Relaxed structures from a DFT study of (3-aminopropyl)triethoxysilane adsorbed on bare TiN(100)

They can include metastable forms and reference structures, such as a clean host or a free molecule. Learned potentials proposed many of the starting structures, and made any amorphous part.

A slab (9 C, 23 H, 81 N, 3 O, 1 Si and 80 Ti atoms), relaxed in r2SCAN+rVV10 with the first 80 atoms held:
197
Lattice="13.3585 0 0 0 13.3585 0 0 0 30" pbc="T T F"
N 0 0 5
N 6.679 0 5
Ti 4.676 0.668 5
Ti 11.355 0.668 5
N 2.672 1.336 5
N 9.351 1.336 5
Ti 0.668 2.004 5
Ti 7.347 2.004 5
N 5.343 2.672 5
N 12.023 2.672 5
Ti 3.34 3.34 5
Ti 10.019 3.34 5
N 1.336 4.008 5
N 8.015 4.008 5
Ti 6.011 4.676 5
Ti 12.691 4.676 5
N 4.008 5.343 5
N 10.687 5.343 5
Ti 2.004 6.011 5
Ti 8.683 6.011 5
N 0 6.679 5
N 6.679 6.679 5
Ti 4.676 7.347 5
Ti 11.355 7.347 5
N 2.672 8.015 5
N 9.351 8.015 5
Ti 0.668 8.683 5
Ti 7.347 8.683 5
N 5.343 9.351 5
N 12.023 9.351 5
Ti 3.34 10.019 5
Ti 10.019 10.019 5
N 1.336 10.687 5
N 8.015 10.687 5
Ti 6.011 11.355 5
Ti 12.691 11.355 5
N 4.008 12.023 5
N 10.687 12.023 5
Ti 2.004 12.691 5
Ti 8.683 12.691 5
Ti 0 0 7.112
Ti 6.679 0 7.112
N 4.676 0.668 7.112
N 11.355 0.668 7.112
Ti 2.672 1.336 7.112
Ti 9.351 1.336 7.112
N 0.668 2.004 7.112
N 7.347 2.004 7.112
Ti 5.343 2.672 7.112
Ti 12.023 2.672 7.112
N 3.34 3.34 7.112
N 10.019 3.34 7.112
Ti 1.336 4.008 7.112
Ti 8.015 4.008 7.112
N 6.011 4.676 7.112
N 12.691 4.676 7.112
Ti 4.008 5.343 7.112
Ti 10.687 5.343 7.112
N 2.004 6.011 7.112
N 8.683 6.011 7.112
Ti 0 6.679 7.112
Ti 6.679 6.679 7.112
N 4.676 7.347 7.112
N 11.355 7.347 7.112
Ti 2.672 8.015 7.112
Ti 9.351 8.015 7.112
N 0.668 8.683 7.112
N 7.347 8.683 7.112
Ti 5.343 9.351 7.112
Ti 12.023 9.351 7.112
N 3.34 10.019 7.112
N 10.019 10.019 7.112
Ti 1.336 10.687 7.112
Ti 8.015 10.687 7.112
N 6.011 11.355 7.112
N 12.691 11.355 7.112
Ti 4.008 12.023 7.112
Ti 10.687 12.023 7.112
N 2.004 12.691 7.112
N 8.683 12.691 7.112
N 0.004 -0.001 9.235
N 6.677 0.001 9.235
Ti 4.665 0.679 9.246
Ti 11.356 0.668 9.216
N 2.671 1.336 9.248
N 9.347 1.337 9.239
Ti 0.677 2.001 9.231
Ti 7.329 2.01 9.227
N 5.343 2.67 9.238
N 12.024 2.671 9.238
Ti 3.355 3.322 9.242
Ti 10.018 3.34 9.218
N 1.34 4.005 9.236
N 8.015 4.009 9.24
Ti 6.007 4.661 9.23
Ti 12.687 4.677 9.22
N 4.008 5.341 9.24
N 10.685 5.344 9.239
Ti 2.003 6.009 9.22
Ti 8.683 6.014 9.22
N 0 6.678 9.238
N 6.679 6.678 9.241
Ti 11.355 7.346 9.221
Ti 4.677 7.35 9.218
N 2.672 8.016 9.24
N 9.351 8.015 9.239
Ti 0.668 8.679 9.22
Ti 7.35 8.687 9.219
N 12.024 9.35 9.239
N 5.343 9.353 9.236
Ti 3.342 10.028 9.229
Ti 10.021 10.017 9.219
N 1.337 10.688 9.237
N 8.013 10.689 9.237
Ti 5.996 11.361 9.232
Ti 12.69 11.354 9.221
N 4.008 12.028 9.25
N 10.687 12.022 9.236
Ti 2.02 12.697 9.236
Ti 8.686 12.689 9.219
Ti 9.355 1.335 11.227
Ti 12.016 2.673 11.226
Ti 1.33 4.017 11.221
Ti 8.024 4.014 11.229
Ti 10.689 5.346 11.232
Ti 4.009 5.352 11.227
Ti 6.683 6.683 11.232
Ti 13.357 6.68 11.231
Ti 2.668 8.012 11.23
Ti 9.351 8.015 11.232
Ti 5.347 9.347 11.223
Ti 12.021 9.348 11.231
Ti 1.332 10.68 11.225
Ti 8.021 10.684 11.227
Ti 10.684 12.023 11.228
Ti 6.689 13.355 11.221
Ti 13.347 13.35 11.223
Ti 2.663 1.329 11.297
Ti 5.359 2.674 11.322
Ti 4.006 12.033 11.301
N 4.681 0.666 11.367
N 11.353 0.666 11.394
N 0.658 2.006 11.382
N 7.364 2.001 11.375
N 10.021 3.34 11.392
N 3.333 3.351 11.383
N 6.018 4.689 11.396
N 12.69 4.675 11.396
N 2.004 6.012 11.395
N 8.686 6.013 11.392
N 4.676 7.349 11.393
N 11.355 7.348 11.392
N 0.666 8.682 11.395
N 7.348 8.684 11.395
N 3.336 10.013 11.39
N 10.019 10.018 11.393
N 6.019 11.352 11.385
N 12.687 11.351 11.387
N 1.985 12.681 11.375
N 8.684 12.69 11.396
N 5.325 2.581 13.61
H 5.854 0.578 13.686
O 2.62 1.172 13.719
H 0.77 2.049 13.721
H 2.508 3.879 13.717
H 4.228 10.162 13.662
O 3.973 12.185 13.7
H 4.326 2.486 13.76
H 1.404 11.322 13.886
H 6.48 11.304 13.9
H 5.609 3.48 13.987
H 13.146 13.228 13.998
H 7.115 1.699 14.181
C 6.048 1.485 14.271
H 12.328 11.689 14.26
C 1.63 2.023 14.391
C 4.418 10.967 14.375
C 2.151 3.417 14.643
C 13.061 12.379 14.683
Si 3.208 13.292 14.664
C 5.873 11.044 14.768
C 1.029 11.68 14.856
H 1.339 4.032 15.04
H 6.199 10.068 15.135
H 3.778 10.794 15.247
H 1.328 1.541 15.325
H 2.968 3.431 15.369
H 0.927 10.812 15.513
O 1.998 12.547 15.461
H 6.041 11.776 15.559
H 12.693 12.753 15.641
C 5.684 1.222 15.729
C 4.262 0.673 16.013
H 6.417 0.503 16.105
H 5.846 2.136 16.309
H 3.628 1.466 16.428
H 4.313 13.288 16.815

A slab (9 C, 23 H, 81 N, 3 O, 1 Si and 80 Ti atoms), relaxed in r2SCAN+rVV10 with the first 80 atoms held:
197
Lattice="13.3585 0 0 0 13.3585 0 0 0 30" pbc="T T F"
N 0 0 5
N 6.679 0 5
Ti 4.676 0.668 5
Ti 11.355 0.668 5
N 2.672 1.336 5
N 9.351 1.336 5
Ti 0.668 2.004 5
Ti 7.347 2.004 5
N 5.343 2.672 5
N 12.023 2.672 5
Ti 3.34 3.34 5
Ti 10.019 3.34 5
N 1.336 4.008 5
N 8.015 4.008 5
Ti 6.011 4.676 5
Ti 12.691 4.676 5
N 4.008 5.343 5
N 10.687 5.343 5
Ti 2.004 6.011 5
Ti 8.683 6.011 5
N 0 6.679 5
N 6.679 6.679 5
Ti 4.676 7.347 5
Ti 11.355 7.347 5
N 2.672 8.015 5
N 9.351 8.015 5
Ti 0.668 8.683 5
Ti 7.347 8.683 5
N 5.343 9.351 5
N 12.023 9.351 5
Ti 3.34 10.019 5
Ti 10.019 10.019 5
N 1.336 10.687 5
N 8.015 10.687 5
Ti 6.011 11.355 5
Ti 12.691 11.355 5
N 4.008 12.023 5
N 10.687 12.023 5
Ti 2.004 12.691 5
Ti 8.683 12.691 5
Ti 0 0 7.112
Ti 6.679 0 7.112
N 4.676 0.668 7.112
N 11.355 0.668 7.112
Ti 2.672 1.336 7.112
Ti 9.351 1.336 7.112
N 0.668 2.004 7.112
N 7.347 2.004 7.112
Ti 5.343 2.672 7.112
Ti 12.023 2.672 7.112
N 3.34 3.34 7.112
N 10.019 3.34 7.112
Ti 1.336 4.008 7.112
Ti 8.015 4.008 7.112
N 6.011 4.676 7.112
N 12.691 4.676 7.112
Ti 4.008 5.343 7.112
Ti 10.687 5.343 7.112
N 2.004 6.011 7.112
N 8.683 6.011 7.112
Ti 0 6.679 7.112
Ti 6.679 6.679 7.112
N 4.676 7.347 7.112
N 11.355 7.347 7.112
Ti 2.672 8.015 7.112
Ti 9.351 8.015 7.112
N 0.668 8.683 7.112
N 7.347 8.683 7.112
Ti 5.343 9.351 7.112
Ti 12.023 9.351 7.112
N 3.34 10.019 7.112
N 10.019 10.019 7.112
Ti 1.336 10.687 7.112
Ti 8.015 10.687 7.112
N 6.011 11.355 7.112
N 12.691 11.355 7.112
Ti 4.008 12.023 7.112
Ti 10.687 12.023 7.112
N 2.004 12.691 7.112
N 8.683 12.691 7.112
N 0 0.001 9.236
N 6.68 -0.001 9.238
Ti 4.676 0.67 9.215
Ti 11.342 0.686 9.223
N 2.669 1.336 9.238
Ti 0.652 2.011 9.238
Ti 7.365 2.004 9.226
N 5.345 2.67 9.235
Ti 3.342 3.338 9.212
Ti 10.026 3.337 9.214
N 1.334 4.01 9.237
N 8.021 4.006 9.241
Ti 6.012 4.674 9.225
Ti 12.669 4.665 9.226
N 4.006 5.345 9.237
Ti 2.004 6.012 9.214
Ti 8.698 6.002 9.224
N -0.001 6.678 9.238
N 6.679 6.68 9.236
Ti 11.347 7.327 9.238
Ti 4.67 7.353 9.216
N 2.67 8.016 9.237
N 9.349 8.017 9.234
Ti 0.67 8.689 9.215
Ti 7.346 8.682 9.214
N 12.022 9.348 9.239
N 5.344 9.352 9.237
Ti 3.34 10.018 9.219
Ti 10.019 10.02 9.213
N 1.335 10.688 9.237
N 8.015 10.69 9.237
Ti 6.009 11.352 9.215
Ti 12.688 11.357 9.218
N 4.01 12.023 9.238
N 10.689 12.024 9.231
Ti 2.011 12.686 9.214
Ti 8.695 12.71 9.239
N 9.354 1.347 9.262
N 12.019 2.672 9.255
N 10.683 5.332 9.254
Ti 2.662 1.337 11.23
Ti 5.324 2.661 11.23
Ti 1.357 4.025 11.224
Ti 7.931 4.038 11.234
Ti 4.015 5.344 11.229
Ti 0.018 6.683 11.223
Ti 6.668 6.699 11.221
Ti 2.672 8.015 11.23
Ti 9.332 8.026 11.226
Ti 12.021 9.34 11.229
Ti 5.344 9.352 11.229
Ti 1.335 10.687 11.229
Ti 8.016 10.699 11.227
Ti 4.007 12.024 11.23
Ti 10.705 12.013 11.233
Ti 0.012 13.338 11.219
Ti 6.661 13.354 11.226
N 11.377 0.65 11.313
Ti 9.32 1.242 11.35
N 7.326 2.002 11.348
Ti 12.12 2.633 11.321
N 12.718 4.68 11.342
Ti 10.71 5.432 11.336
N 4.67 0.665 11.389
N 0.682 1.998 11.407
N 3.341 3.341 11.391
N 6.002 4.681 11.389
N 2.009 6.016 11.388
N 8.661 6.03 11.351
N 4.672 7.355 11.389
N 11.362 7.363 11.402
N 0.674 8.685 11.387
N 7.342 8.69 11.385
N 3.339 10.019 11.386
N 10.018 10.017 11.385
N 12.697 11.349 11.386
N 6.003 11.353 11.387
N 2.008 12.683 11.387
N 8.671 12.675 11.401
N 9.958 3.36 11.695
O 9.593 1.554 13.396
O 10.682 5.066 13.379
Si 10.201 3.282 13.451
H 10.016 12.108 13.525
O 11.816 2.713 13.575
H 7.625 4.581 13.594
H 9.966 7.725 13.738
H 7.15 2.051 13.837
H 11.518 13.051 13.822
H 0.434 2.753 14.013
H 5.775 3.156 13.957
H 12.02 6.443 14.088
H 12.98 4.312 14.191
C 10.537 12.783 14.217
C 12.879 3.237 14.372
C 11.066 5.983 14.386
C 9.707 0.663 14.497
C 6.705 2.828 14.462
C 7.653 4.021 14.544
C 10.029 7.067 14.61
H 8.698 0.38 14.823
H 9.043 6.638 14.792
C 9.092 3.647 14.958
H 10.678 12.221 15.144
H 10.173 1.198 15.331
H 7.231 4.732 15.268
H 11.25 5.447 15.324
H 9.507 4.467 15.544
H 10.309 7.688 15.464
H 9.01 2.802 15.642
H 5.921 1.424 15.727
N 6.474 2.27 15.792
C 12.665 2.931 15.839
H 12.608 1.853 15.999
H 11.74 3.379 16.209
H 5.943 2.922 16.359
H 0.135 3.325 16.431

A slab (80 N and 80 Ti atoms), relaxed in r2SCAN+rVV10 with the first 80 atoms held:
160
Lattice="13.3585 0 0 0 13.3585 0 0 0 23" pbc="T T F"
N 0 0 5
N 6.679 0 5
Ti 4.676 0.668 5
Ti 11.355 0.668 5
N 2.672 1.336 5
N 9.351 1.336 5
Ti 0.668 2.004 5
Ti 7.347 2.004 5
N 5.343 2.672 5
N 12.023 2.672 5
Ti 3.34 3.34 5
Ti 10.019 3.34 5
N 1.336 4.008 5
N 8.015 4.008 5
Ti 6.011 4.676 5
Ti 12.691 4.676 5
N 4.008 5.343 5
N 10.687 5.343 5
Ti 2.004 6.011 5
Ti 8.683 6.011 5
N 0 6.679 5
N 6.679 6.679 5
Ti 4.676 7.347 5
Ti 11.355 7.347 5
N 2.672 8.015 5
N 9.351 8.015 5
Ti 0.668 8.683 5
Ti 7.347 8.683 5
N 5.343 9.351 5
N 12.023 9.351 5
Ti 3.34 10.019 5
Ti 10.019 10.019 5
N 1.336 10.687 5
N 8.015 10.687 5
Ti 6.011 11.355 5
Ti 12.691 11.355 5
N 4.008 12.023 5
N 10.687 12.023 5
Ti 2.004 12.691 5
Ti 8.683 12.691 5
Ti 0 0 7.112
Ti 6.679 0 7.112
N 4.676 0.668 7.112
N 11.355 0.668 7.112
Ti 2.672 1.336 7.112
Ti 9.351 1.336 7.112
N 0.668 2.004 7.112
N 7.347 2.004 7.112
Ti 5.343 2.672 7.112
Ti 12.023 2.672 7.112
N 3.34 3.34 7.112
N 10.019 3.34 7.112
Ti 1.336 4.008 7.112
Ti 8.015 4.008 7.112
N 6.011 4.676 7.112
N 12.691 4.676 7.112
Ti 4.008 5.343 7.112
Ti 10.687 5.343 7.112
N 2.004 6.011 7.112
N 8.683 6.011 7.112
Ti 0 6.679 7.112
Ti 6.679 6.679 7.112
N 4.676 7.347 7.112
N 11.355 7.347 7.112
Ti 2.672 8.015 7.112
Ti 9.351 8.015 7.112
N 0.668 8.683 7.112
N 7.347 8.683 7.112
Ti 5.343 9.351 7.112
Ti 12.023 9.351 7.112
N 3.34 10.019 7.112
N 10.019 10.019 7.112
Ti 1.336 10.687 7.112
Ti 8.015 10.687 7.112
N 6.011 11.355 7.112
N 12.691 11.355 7.112
Ti 4.008 12.023 7.112
Ti 10.687 12.023 7.112
N 2.004 12.691 7.112
N 8.683 12.691 7.112
N 0 0 9.24
N 6.679 0 9.241
Ti 4.676 0.668 9.223
Ti 11.355 0.668 9.222
N 2.672 1.336 9.24
N 9.351 1.336 9.24
Ti 0.668 2.004 9.223
Ti 7.347 2.004 9.222
N 5.343 2.672 9.24
N 12.023 2.672 9.24
Ti 3.34 3.34 9.223
Ti 10.019 3.34 9.223
N 1.336 4.008 9.241
N 8.015 4.008 9.24
Ti 6.011 4.675 9.223
Ti 12.691 4.676 9.223
N 4.008 5.344 9.241
N 10.687 5.343 9.24
Ti 2.004 6.011 9.223
Ti 8.683 6.011 9.223
N 0 6.679 9.24
N 6.679 6.679 9.241
Ti 4.676 7.348 9.223
Ti 11.355 7.347 9.223
N 2.672 8.015 9.24
N 9.351 8.015 9.24
Ti 0.668 8.683 9.222
Ti 7.347 8.683 9.222
N 5.344 9.351 9.24
N 12.023 9.351 9.24
Ti 3.34 10.019 9.222
Ti 10.019 10.019 9.222
N 1.336 10.687 9.24
N 8.015 10.687 9.24
Ti 6.011 11.355 9.223
Ti 12.691 11.355 9.223
N 4.008 12.023 9.24
N 10.687 12.023 9.24
Ti 2.004 12.691 9.223
Ti 8.684 12.691 9.222
Ti 0 0 11.234
Ti 6.679 0 11.234
Ti 2.672 1.336 11.234
Ti 9.351 1.336 11.234
Ti 5.343 2.672 11.234
Ti 12.023 2.672 11.234
Ti 1.336 4.008 11.234
Ti 8.015 4.008 11.234
Ti 4.008 5.343 11.234
Ti 10.687 5.343 11.234
Ti 0 6.679 11.234
Ti 6.679 6.679 11.234
Ti 2.672 8.015 11.234
Ti 9.351 8.015 11.234
Ti 5.344 9.351 11.234
Ti 12.023 9.351 11.234
Ti 1.336 10.687 11.234
Ti 8.015 10.687 11.234
Ti 4.008 12.023 11.234
Ti 10.687 12.023 11.233
N 4.676 0.668 11.39
N 11.355 0.668 11.389
N 0.668 2.004 11.39
N 7.347 2.004 11.39
N 3.34 3.34 11.39
N 10.019 3.34 11.389
N 6.011 4.676 11.39
N 12.691 4.676 11.39
N 2.004 6.011 11.39
N 8.683 6.011 11.39
N 4.676 7.347 11.389
N 11.355 7.347 11.39
N 0.668 8.683 11.389
N 7.347 8.683 11.389
N 3.34 10.019 11.389
N 10.019 10.019 11.389
N 6.011 11.355 11.39
N 12.691 11.355 11.39
N 2.004 12.691 11.39
N 8.683 12.691 11.39

The free adsorbate (9 C, 23 H, 1 N, 3 O and 1 Si atoms), relaxed in r2SCAN+rVV10:
37
pbc="F F F"
N 2.113 2.768 -0.138
C 2.646 1.412 -0.057
C 2.307 0.626 1.214
C 0.805 0.473 1.491
Si -0.194 -0.237 0.093
O -0.512 0.861 -1.073
C -1.716 1.603 -1.237
C -1.464 3.083 -1.042
O 0.617 -1.413 -0.703
C 1.153 -2.554 -0.039
C 2.42 -2.989 -0.737
O -1.582 -0.797 0.759
C -2.532 -1.555 0.009
C -3.869 -1.509 0.711
H 2.316 3.283 0.711
H 1.106 2.734 -0.237
H 2.283 0.868 -0.934
H 3.734 1.465 -0.154
H 2.768 -0.365 1.132
H 2.788 1.115 2.07
H 0.369 1.447 1.743
H 0.651 -0.147 2.38
H -2.083 1.413 -2.25
H -2.478 1.252 -0.533
H -0.683 3.431 -1.719
H -1.157 3.293 -0.015
H -2.374 3.652 -1.244
H 0.408 -3.358 -0.06
H 1.356 -2.328 1.016
H 3.169 -2.196 -0.7
H 2.215 -3.215 -1.783
H 2.833 -3.88 -0.261
H -2.619 -1.157 -1.009
H -2.177 -2.588 -0.076
H -3.779 -1.907 1.723
H -4.606 -2.102 0.168
H -4.231 -0.482 0.779

A slab (9 C, 23 H, 81 N, 3 O, 1 Si and 80 Ti atoms), relaxed in rev-vdW-DF2 with the first 80 atoms held:
197
Lattice="13.3772 0 0 0 13.3772 0 0 0 30.042" pbc="T T F"
N 0 0 5.007
N 6.688 0 5.007
Ti 4.683 0.669 5.007
Ti 11.371 0.669 5.007
N 2.676 1.338 5.007
N 9.364 1.338 5.007
Ti 0.669 2.007 5.007
Ti 7.357 2.007 5.007
N 5.351 2.676 5.007
N 12.04 2.676 5.007
Ti 3.345 3.345 5.007
Ti 10.033 3.345 5.007
N 1.338 4.014 5.007
N 8.026 4.014 5.007
Ti 6.019 4.683 5.007
Ti 12.709 4.683 5.007
N 4.014 5.351 5.007
N 10.702 5.351 5.007
Ti 2.007 6.019 5.007
Ti 8.695 6.019 5.007
N 0 6.688 5.007
N 6.688 6.688 5.007
Ti 4.683 7.357 5.007
Ti 11.371 7.357 5.007
N 2.676 8.026 5.007
N 9.364 8.026 5.007
Ti 0.669 8.695 5.007
Ti 7.357 8.695 5.007
N 5.351 9.364 5.007
N 12.04 9.364 5.007
Ti 3.345 10.033 5.007
Ti 10.033 10.033 5.007
N 1.338 10.702 5.007
N 8.026 10.702 5.007
Ti 6.019 11.371 5.007
Ti 12.709 11.371 5.007
N 4.014 12.04 5.007
N 10.702 12.04 5.007
Ti 2.007 12.709 5.007
Ti 8.695 12.709 5.007
Ti 0 0 7.122
Ti 6.688 0 7.122
N 4.683 0.669 7.122
N 11.371 0.669 7.122
Ti 2.676 1.338 7.122
Ti 9.364 1.338 7.122
N 0.669 2.007 7.122
N 7.357 2.007 7.122
Ti 5.351 2.676 7.122
Ti 12.04 2.676 7.122
N 3.345 3.345 7.122
N 10.033 3.345 7.122
Ti 1.338 4.014 7.122
Ti 8.026 4.014 7.122
N 6.019 4.683 7.122
N 12.709 4.683 7.122
Ti 4.014 5.351 7.122
Ti 10.702 5.351 7.122
N 2.007 6.019 7.122
N 8.695 6.019 7.122
Ti 0 6.688 7.122
Ti 6.688 6.688 7.122
N 4.683 7.357 7.122
N 11.371 7.357 7.122
Ti 2.676 8.026 7.122
Ti 9.364 8.026 7.122
N 0.669 8.695 7.122
N 7.357 8.695 7.122
Ti 5.351 9.364 7.122
Ti 12.04 9.364 7.122
N 3.345 10.033 7.122
N 10.033 10.033 7.122
Ti 1.338 10.702 7.122
Ti 8.026 10.702 7.122
N 6.019 11.371 7.122
N 12.709 11.371 7.122
Ti 4.014 12.04 7.122
Ti 10.702 12.04 7.122
N 2.007 12.709 7.122
N 8.695 12.709 7.122
N 0.004 -0.001 9.249
N 6.687 0.001 9.248
Ti 11.371 0.669 9.225
Ti 0.678 2.004 9.239
Ti 7.339 2.013 9.238
N 5.351 2.673 9.25
Ti 10.032 3.345 9.227
N 1.342 4.011 9.248
Ti 6.015 4.667 9.241
Ti 12.705 4.684 9.229
Ti 2.006 6.018 9.229
Ti 8.695 6.023 9.23
Ti 4.684 7.36 9.228
Ti 11.371 7.357 9.231
Ti 0.669 8.691 9.229
Ti 7.36 8.699 9.228
N 5.351 9.366 9.249
Ti 3.347 10.042 9.239
Ti 10.035 10.031 9.229
Ti 6.005 11.376 9.241
Ti 12.707 11.369 9.23
Ti 2.023 12.714 9.245
Ti 8.698 12.707 9.229
Ti 4.673 0.68 9.257
N 2.675 1.338 9.261
N 9.36 1.339 9.253
N 12.041 2.675 9.251
Ti 3.36 3.326 9.252
N 8.026 4.014 9.254
N 4.014 5.348 9.254
N 10.7 5.351 9.253
N 0 6.687 9.252
N 6.688 6.686 9.255
N 2.676 8.027 9.254
N 9.365 8.027 9.253
N 12.041 9.363 9.253
N 1.339 10.703 9.251
N 8.024 10.704 9.251
N 4.013 12.044 9.262
N 10.703 12.039 9.251
Ti 9.368 1.337 11.243
Ti 12.033 2.678 11.242
Ti 1.332 4.023 11.235
Ti 8.036 4.02 11.245
Ti 4.014 5.36 11.242
Ti 10.703 5.353 11.248
Ti 6.692 6.691 11.248
Ti 13.375 6.689 11.247
Ti 2.672 8.023 11.246
Ti 9.364 8.026 11.248
Ti 5.355 9.36 11.237
Ti 12.038 9.361 11.246
Ti 1.334 10.695 11.24
Ti 8.032 10.699 11.241
Ti 10.7 12.039 11.244
Ti 6.699 13.374 11.235
Ti 13.367 13.37 11.236
Ti 2.667 1.33 11.309
Ti 5.365 2.679 11.336
Ti 4.013 12.05 11.313
N 4.687 0.667 11.385
N 11.37 0.668 11.409
N 0.659 2.009 11.395
N 7.374 2.004 11.391
N 10.035 3.345 11.405
N 3.337 3.355 11.399
N 6.026 4.694 11.41
N 12.708 4.682 11.409
N 2.007 6.021 11.408
N 8.698 6.021 11.406
N 4.683 7.359 11.406
N 11.371 7.358 11.405
N 0.667 8.694 11.409
N 7.358 8.696 11.408
N 3.341 10.027 11.405
N 10.033 10.032 11.406
N 6.027 11.368 11.4
N 12.706 11.368 11.404
N 1.989 12.699 11.391
N 8.697 12.708 11.409
N 5.326 2.592 13.635
H 5.849 0.579 13.704
H 0.725 1.998 13.743
H 2.425 3.886 13.737
H 4.235 10.161 13.688
O 3.988 12.196 13.749
O 2.61 1.166 13.761
H 4.316 2.499 13.788
H 6.508 11.297 13.946
H 1.375 11.372 13.908
H 5.617 3.501 14.011
H 7.126 1.701 14.2
H 13.022 13.163 14.204
C 6.05 1.49 14.296
C 1.589 2 14.424
C 4.43 10.963 14.416
H 12.315 11.556 14.463
C 2.072 3.414 14.669
Si 3.211 13.304 14.723
C 5.89 11.023 14.813
C 1.038 11.655 14.925
C 13.038 12.282 14.866
H 1.236 4.014 15.061
H 6.211 10.028 15.162
H 3.785 10.779 15.292
H 1.29 1.516 15.367
H 2.891 3.456 15.405
H 1.024 10.739 15.538
O 1.996 12.548 15.527
H 6.067 11.74 15.626
C 5.699 1.218 15.761
H 12.709 12.594 15.868
H 6.428 0.472 16.117
C 4.268 0.699 16.066
H 5.894 2.127 16.355
H 3.641 1.522 16.454
H 4.311 13.354 16.899

A slab (9 C, 23 H, 81 N, 3 O, 1 Si and 80 Ti atoms), relaxed in vdW-DF2 with the first 80 atoms held:
197
Lattice="13.6898 0 0 0 13.6898 0 0 0 30.744" pbc="T T F"
N 0 0 5.124
N 6.845 0 5.124
Ti 4.792 0.685 5.124
Ti 11.637 0.685 5.124
N 2.738 1.369 5.124
N 9.583 1.369 5.124
Ti 0.685 2.054 5.124
Ti 7.529 2.054 5.124
N 5.476 2.738 5.124
N 12.321 2.738 5.124
Ti 3.423 3.423 5.124
Ti 10.268 3.423 5.124
N 1.369 4.107 5.124
N 8.214 4.107 5.124
Ti 6.16 4.792 5.124
Ti 13.006 4.792 5.124
N 4.107 5.476 5.124
N 10.952 5.476 5.124
Ti 2.054 6.16 5.124
Ti 8.898 6.16 5.124
N 0 6.845 5.124
N 6.845 6.845 5.124
Ti 4.792 7.529 5.124
Ti 11.637 7.529 5.124
N 2.738 8.214 5.124
N 9.583 8.214 5.124
Ti 0.685 8.898 5.124
Ti 7.529 8.898 5.124
N 5.476 9.583 5.124
N 12.321 9.583 5.124
Ti 3.423 10.268 5.124
Ti 10.268 10.268 5.124
N 1.369 10.952 5.124
N 8.214 10.952 5.124
Ti 6.16 11.637 5.124
Ti 13.006 11.637 5.124
N 4.107 12.321 5.124
N 10.952 12.321 5.124
Ti 2.054 13.006 5.124
Ti 8.898 13.006 5.124
Ti 0 0 7.288
Ti 6.845 0 7.288
N 4.792 0.685 7.288
N 11.637 0.685 7.288
Ti 2.738 1.369 7.288
Ti 9.583 1.369 7.288
N 0.685 2.054 7.288
N 7.529 2.054 7.288
Ti 5.476 2.738 7.288
Ti 12.321 2.738 7.288
N 3.423 3.423 7.288
N 10.268 3.423 7.288
Ti 1.369 4.107 7.288
Ti 8.214 4.107 7.288
N 6.16 4.792 7.288
N 13.006 4.792 7.288
Ti 4.107 5.476 7.288
Ti 10.952 5.476 7.288
N 2.054 6.16 7.288
N 8.898 6.16 7.288
Ti 0 6.845 7.288
Ti 6.845 6.845 7.288
N 4.792 7.529 7.288
N 11.637 7.529 7.288
Ti 2.738 8.214 7.288
Ti 9.583 8.214 7.288
N 0.685 8.898 7.288
N 7.529 8.898 7.288
Ti 5.476 9.583 7.288
Ti 12.321 9.583 7.288
N 3.423 10.268 7.288
N 10.268 10.268 7.288
Ti 1.369 10.952 7.288
Ti 8.214 10.952 7.288
N 6.16 11.637 7.288
N 13.006 11.637 7.288
Ti 4.107 12.321 7.288
Ti 10.952 12.321 7.288
N 2.054 13.006 7.288
N 8.898 13.006 7.288
Ti 11.636 0.685 9.442
Ti 10.266 3.422 9.445
Ti 12.999 4.794 9.446
Ti 2.053 6.158 9.446
Ti 8.898 6.163 9.448
Ti 4.794 7.533 9.446
Ti 11.637 7.53 9.45
Ti 0.684 8.894 9.447
Ti 7.533 8.902 9.446
Ti 10.271 10.264 9.447
Ti 13.003 11.635 9.449
Ti 8.905 13.003 9.445
N 6.843 0 9.475
Ti 4.78 0.7 9.485
N 2.737 1.369 9.488
N 9.578 1.37 9.481
Ti 0.696 2.051 9.461
Ti 7.505 2.062 9.461
N 5.476 2.736 9.478
N 12.322 2.738 9.479
Ti 3.444 3.4 9.479
N 1.373 4.105 9.476
N 8.213 4.108 9.483
Ti 6.154 4.772 9.463
N 4.107 5.473 9.483
N 10.95 5.477 9.481
N 0 6.844 9.48
N 6.845 6.842 9.484
N 2.739 8.214 9.483
N 9.583 8.214 9.481
N 5.476 9.584 9.476
N 12.322 9.582 9.481
Ti 3.424 10.277 9.459
N 1.37 10.953 9.479
N 8.212 10.954 9.478
Ti 6.141 11.642 9.462
N 4.107 12.326 9.49
N 10.953 12.32 9.479
Ti 2.075 13.012 9.469
N 0.004 13.688 9.476
Ti 9.586 1.369 11.515
Ti 12.314 2.74 11.512
Ti 1.364 4.121 11.503
Ti 8.227 4.115 11.517
Ti 4.107 5.488 11.514
Ti 10.955 5.478 11.52
Ti 6.848 6.846 11.52
Ti 13.688 6.847 11.519
Ti 2.734 8.211 11.518
Ti 9.583 8.213 11.52
Ti 5.48 9.575 11.507
Ti 12.319 9.581 11.519
Ti 1.366 10.945 11.511
Ti 8.22 10.947 11.512
Ti 10.948 12.321 11.517
Ti 6.86 13.682 11.501
Ti 13.675 13.679 11.504
N 4.798 0.68 11.641
Ti 2.724 1.358 11.582
Ti 5.492 2.742 11.623
Ti 4.107 12.333 11.586
N 2.035 12.995 11.649
N 11.636 0.683 11.663
N 7.547 2.049 11.651
N 0.674 2.056 11.652
N 3.411 3.435 11.659
N 10.27 3.424 11.66
N 6.167 4.804 11.668
N 13.006 4.792 11.663
N 2.053 6.162 11.663
N 8.902 6.162 11.661
N 4.792 7.531 11.661
N 11.637 7.53 11.661
N 0.683 8.898 11.664
N 7.53 8.898 11.662
N 3.42 10.261 11.665
N 10.267 10.266 11.661
N 6.17 11.633 11.657
N 13.002 11.634 11.664
N 8.899 13.004 11.664
N 5.436 2.669 13.992
H 5.999 0.657 14.094
H 0.764 1.994 14.091
H 4.405 10.48 14.072
O 2.66 1.157 14.164
H 4.434 2.583 14.155
H 2.43 3.905 14.167
O 4.094 12.518 14.156
H 6.659 11.647 14.337
H 5.727 3.574 14.361
H 1.442 11.608 14.395
H 7.234 1.796 14.61
C 6.17 1.562 14.681
H 13.35 13.348 14.714
C 1.589 1.999 14.802
C 4.582 11.263 14.808
H 12.704 11.735 15.023
C 2.064 3.422 15.077
Si 3.294 13.62 15.139
C 6.054 11.355 15.197
C 1.128 11.895 15.405
C 13.411 12.486 15.385
H 1.221 4.007 15.456
H 6.394 10.371 15.535
H 1.265 1.511 15.722
H 3.955 11.054 15.679
H 2.859 3.453 15.827
H 1.167 11.005 16.038
H 6.217 12.065 16.01
O 2.095 12.845 15.97
C 5.801 1.289 16.156
H 13.111 12.802 16.387
H 6.535 0.564 16.518
C 4.365 0.736 16.474
H 5.968 2.201 16.74
H 3.742 1.545 16.871
H 4.444 0.021 17.299
